Relaxed structures: F-43m BAs(110) on Fm-3m CaF2(111)

4 cells of BAs(110) on 5 of CaF2(111), with [1-10] along [1-21]; the film is strained by +0.3% and −1.7% in the plane and +0.1% along its normal. The learned potential PET-MAD placed the film on the substrate, for up to three pairs of terminations. DFT then relaxed up to 6 Å on each side of the interface, with the rest of the substrate held and the rest of the film rigid, and the same atoms of each slab alone.

The strained slab of F-43m BAs(110) alone (56 As and 56 B atoms), relaxed in r2SCAN+rVV10:
112
Lattice="0 6.6465 0 -9.5934 -3.3233 0 0 0 35.84" pbc="T T F"
As -6.741 -0.279 6.756
As -1.944 -0.279 6.756
As -6.741 3.045 6.756
As -1.944 3.045 6.756
B -5.732 -1.94 7.3
B -5.732 1.383 7.3
B -0.935 1.383 7.301
B -0.935 4.706 7.3
As -9.026 -1.94 8.615
B -7.842 -0.278 8.606
B -3.045 -0.278 8.605
As -9.026 1.383 8.615
As -4.23 1.383 8.615
B -7.842 3.045 8.606
B -3.045 3.045 8.605
As -4.229 4.707 8.615
As -6.651 -0.278 10.298
As -1.854 -0.278 10.298
B -5.449 1.384 10.319
B -0.652 1.384 10.319
As -6.651 3.045 10.298
As -1.854 3.045 10.298
B -5.449 4.707 10.319
B -0.652 4.707 10.319
As -9.045 -1.939 11.996
B -7.838 -0.278 11.997
B -3.041 -0.278 11.997
As -9.045 1.384 11.996
As -4.248 1.384 11.996
B -7.838 3.045 11.997
B -3.041 3.045 11.997
As -4.248 4.708 11.996
As -6.647 -0.277 13.689
As -1.85 -0.277 13.689
B -5.439 1.384 13.689
B -0.643 1.384 13.689
As -6.647 3.046 13.689
As -1.85 3.046 13.689
B -5.439 4.707 13.689
B -0.643 4.707 13.689
As -9.045 -1.939 15.381
B -7.838 -0.278 15.382
B -3.041 -0.278 15.382
As -9.045 1.384 15.381
As -4.248 1.384 15.381
B -7.838 3.045 15.382
B -3.041 3.045 15.382
As -4.248 4.708 15.381
As -6.647 -0.277 17.074
As -1.85 -0.277 17.074
B -5.439 1.384 17.075
B -0.643 1.384 17.075
As -6.647 3.046 17.074
As -1.85 3.046 17.074
B -5.439 4.707 17.075
B -0.643 4.707 17.075
As -9.045 -1.939 18.767
B -7.838 -0.278 18.767
B -3.041 -0.278 18.767
As -9.045 1.384 18.767
As -4.248 1.384 18.767
B -7.838 3.045 18.767
B -3.041 3.045 18.767
As -4.248 4.708 18.767
As -6.647 -0.277 20.46
As -1.85 -0.277 20.46
B -5.439 1.384 20.46
B -0.643 1.384 20.46
As -6.647 3.046 20.46
As -1.85 3.046 20.46
B -5.439 4.707 20.46
B -0.643 4.707 20.46
As -9.045 -1.939 22.152
B -7.838 -0.278 22.153
B -3.041 -0.278 22.153
As -9.045 1.384 22.152
As -4.248 1.384 22.152
B -7.838 3.045 22.153
B -3.041 3.045 22.153
As -4.248 4.708 22.152
As -6.647 -0.277 23.845
As -1.85 -0.277 23.845
B -5.439 1.384 23.845
B -0.643 1.384 23.845
As -6.647 3.046 23.845
As -1.85 3.046 23.845
B -5.439 4.707 23.845
B -0.643 4.707 23.845
As -9.05 -1.938 25.535
B -7.843 -0.278 25.519
B -3.046 -0.278 25.519
As -9.05 1.386 25.535
As -4.253 1.386 25.535
B -7.843 3.046 25.519
B -3.046 3.046 25.519
As -4.253 4.709 25.535
As -6.627 -0.278 27.223
As -1.83 -0.278 27.223
B -5.444 1.382 27.238
B -0.647 1.382 27.238
As -6.627 3.045 27.223
As -1.83 3.045 27.223
B -5.444 4.706 27.238
B -0.647 4.706 27.238
B -8.118 -0.279 28.538
B -3.321 -0.279 28.538
B -8.118 3.045 28.538
B -3.321 3.045 28.538
As -9.129 -1.941 29.075
As -9.129 1.382 29.075
As -4.332 1.382 29.075
As -4.332 4.706 29.075
